Relaxed surfaces of AlScLi2Mg12O16 (R-3m)

Miller indices refer to the conventional cell with roughly a = 5.9 Å, c = 29.0 Å. A slab's termination, or an adsorbate's site, needn't be the most stable one. Unless it was free, the lattice is the bulk crystal's, which may come from another functional.

A (10-14) slab (3 Al, 6 Li, 36 Mg, 48 O and 3 Sc atoms), relaxed in r2SCAN+rVV10 with the first 32 atoms held:
96
Lattice="5.9263 0 0 0 11.849 0 0 0 25.5478" pbc="T T F"
Li 2.963 8.919 11.64
O 1.468 1.473 11.659
O 4.459 1.473 11.659
Li 2.963 2.923 11.691
Mg 0 2.996 11.657
O 1.381 4.548 11.661
O 4.546 4.548 11.661
Al 0 5.921 11.665
Mg 2.963 5.921 11.665
O 1.381 7.294 11.67
O 4.546 7.294 11.67
Mg 0 8.845 11.674
O 1.468 10.369 11.672
O 4.459 10.369 11.672
Sc 0 11.845 11.665
Mg 2.963 11.845 11.665
O 0 5.929 13.613
Mg 1.469 4.466 13.734
Mg 4.458 4.466 13.734
O 0 11.837 13.747
Mg 1.482 1.478 13.76
Mg 4.445 1.478 13.76
O 0 2.958 13.761
O 2.963 2.969 13.774
O 2.963 5.923 13.76
Mg 1.482 7.403 13.76
Mg 4.445 7.403 13.76
O 0 8.883 13.761
Mg 1.494 10.34 13.787
Mg 4.432 10.34 13.787
O 2.963 11.848 13.76
O 2.963 8.877 13.908
Sc 2.963 8.869 7.431
O 1.512 10.341 7.437
O 4.415 10.341 7.437
Mg 2.963 0.062 7.475
O 1.622 1.635 7.481
O 4.304 1.635 7.481
Mg 0 2.966 7.482
O 1.613 4.304 7.493
O 4.313 4.304 7.493
Mg 2.963 5.859 7.495
Li 0 5.975 7.489
O 1.503 7.406 7.452
O 4.424 7.406 7.452
Mg 0 8.873 7.493
Li 0 11.776 7.5
Al 2.963 2.973 7.652
O 2.963 2.972 9.525
O 2.963 8.872 9.491
Mg 1.485 10.364 9.547
Mg 4.441 10.364 9.547
O 0 0.002 9.576
Mg 1.486 1.499 9.555
Mg 4.44 1.499 9.555
O 0 2.961 9.584
Mg 1.475 4.446 9.587
Mg 4.452 4.446 9.587
O 2.963 5.925 9.58
Mg 1.472 7.377 9.58
Mg 4.454 7.377 9.58
O 0 8.883 9.568
O 2.963 11.841 9.574
O 0 5.918 9.713
Li 0 0.042 15.844
O 1.58 7.507 15.845
O 4.346 7.507 15.845
O 1.501 1.491 15.857
O 4.426 1.491 15.857
Mg 0 2.966 15.86
Sc 2.963 2.972 15.876
O 1.492 4.443 15.85
O 4.434 4.443 15.85
Li 0 5.885 15.865
Mg 2.963 5.959 15.851
Mg 0 8.88 15.852
Al 2.963 8.876 15.857
O 1.588 10.249 15.851
O 4.338 10.249 15.851
Mg 2.963 11.812 15.86
O 2.963 8.879 17.83
Mg 1.444 1.431 17.945
Mg 4.482 1.431 17.945
Mg 1.444 4.492 17.947
Mg 4.482 4.492 17.947
Mg 1.457 7.388 17.9
Mg 4.47 7.388 17.9
Mg 1.456 10.379 17.899
Mg 4.471 10.379 17.899
O 0 2.963 17.967
O 2.963 2.965 17.987
O 2.963 5.928 17.963
O 0 8.883 17.958
O 0 11.831 18.049
O 2.963 11.841 17.965
O 0 5.939 18.052

A (10-17) slab (4 Al, 8 Li, 48 Mg, 64 O and 4 Sc atoms), relaxed in r2SCAN+rVV10 with the first 45 atoms held:
128
Lattice="5.9263 0 0 -2.9631 15.3942 0 0 0 27.8238" pbc="T T F"
Li 2.963 0.538 11.909
Mg 0 0.6 11.856
Mg -1.494 8.247 11.907
Mg 1.494 8.247 11.907
O 0 6.838 12.278
O -1.495 14.529 12.272
O 1.495 14.529 12.272
O 2.963 6.872 12.421
Mg 1.482 5.413 12.68
Mg 4.445 5.413 12.68
Mg 0 13.11 12.68
Sc 2.963 13.11 12.68
O 0 3.954 12.94
O 2.963 3.988 13.083
O -1.495 11.691 13.088
O 1.495 11.691 13.088
Mg 1.469 2.579 13.454
Mg 4.458 2.579 13.454
Mg 2.963 10.226 13.505
Li 0 10.287 13.452
O 0 1.136 13.891
O 2.963 1.15 13.9
O -1.582 8.732 13.924
O 1.582 8.732 13.924
Mg 0 7.409 14.293
Al 2.963 7.409 14.293
Mg -1.482 15.106 14.293
Mg 1.482 15.106 14.293
O 1.582 6.086 14.662
O 4.344 6.086 14.662
O 0 13.682 14.695
O 2.963 13.669 14.686
Li 0 4.531 15.134
Mg 2.963 4.593 15.081
Mg -1.469 12.239 15.132
Mg 1.469 12.239 15.132
O 1.495 3.127 15.497
O 4.431 3.127 15.497
O 2.963 10.83 15.503
O 0 10.864 15.646
Mg 0 1.708 15.905
Sc 2.963 1.708 15.905
Mg -1.482 9.405 15.905
Mg 1.482 9.405 15.905
O 2.963 7.947 16.165
O 4.353 0.413 7.423
O -0.011 8.112 7.405
Mg 1.368 6.831 7.899
Mg 4.543 6.826 7.898
Mg 2.887 14.595 7.859
O 2.957 5.652 8.042
O -1.26 13.747 7.961
Al 0.262 14.645 8.037
O -0.005 5.483 8.299
O 1.431 13.307 8.312
Mg 1.507 4.218 8.722
Mg 4.421 4.211 8.718
Mg -0.001 11.929 8.669
Li 2.836 11.795 8.78
O -1.488 10.58 9.028
O 2.955 2.855 9.062
O 1.451 10.517 9.068
O 0.027 2.852 9.179
Sc -0.02 9.093 9.153
Mg 4.465 1.446 9.265
Mg 2.95 9.189 9.537
Mg 1.519 1.495 9.565
O 0.006 15.369 9.702
O 1.5 7.678 9.769
O 4.399 7.687 9.766
O -2.901 15.379 9.768
Mg 0.002 6.223 10.318
Li 2.955 6.334 10.292
Mg 1.508 13.941 10.318
Mg -1.461 13.993 10.266
O -0.017 12.56 10.644
O 1.392 4.738 10.704
O 4.537 4.741 10.697
O 2.984 12.558 10.652
Al -0.009 3.412 11.09
Mg 2.983 3.414 11.106
Mg -1.459 11.078 11.079
Mg 1.434 11.057 11.092
O 1.388 2.091 11.444
O 4.562 2.085 11.395
O -0.013 9.631 11.38
O 2.957 9.688 11.471
O 4.422 0.291 16.227
O 1.486 0.289 16.26
O 0.002 7.992 16.265
Mg 1.471 6.576 16.692
Mg 4.454 6.581 16.698
Mg 0.023 14.257 16.722
Li 2.907 14.351 16.724
O 2.953 5.131 17.087
O -1.378 12.714 17.111
O 1.39 12.721 17.113
O 0.002 5.169 17.171
Mg 4.432 3.708 17.544
Al 0 11.423 17.482
Mg 2.967 11.397 17.518
Mg 1.481 3.705 17.577
O 2.919 2.266 17.909
O -1.388 10.11 17.888
O 1.393 10.111 17.887
O 0.031 2.29 17.96
Li 2.969 8.374 18.192
Mg 1.428 0.763 18.276
Mg 0.002 8.611 18.534
O 1.493 7.126 18.682
O 4.444 7.151 18.673
O -0.032 14.821 18.685
O 2.963 14.776 18.74
Mg 4.419 0.867 18.753
Mg -1.502 13.457 19.039
Mg 1.488 13.474 19.04
Mg 2.951 5.752 19.085
Sc -0.006 5.816 19.158
O 0.004 12.092 19.343
O 4.437 4.477 19.5
O 1.413 4.337 19.602
O 2.968 11.888 19.604
Mg -1.35 10.71 19.858
Mg 1.359 10.715 19.857
Mg -0.148 3.053 19.959
Li 3.189 3.057 20.037
O 0.007 9.47 20.343
O 4.49 1.794 20.427
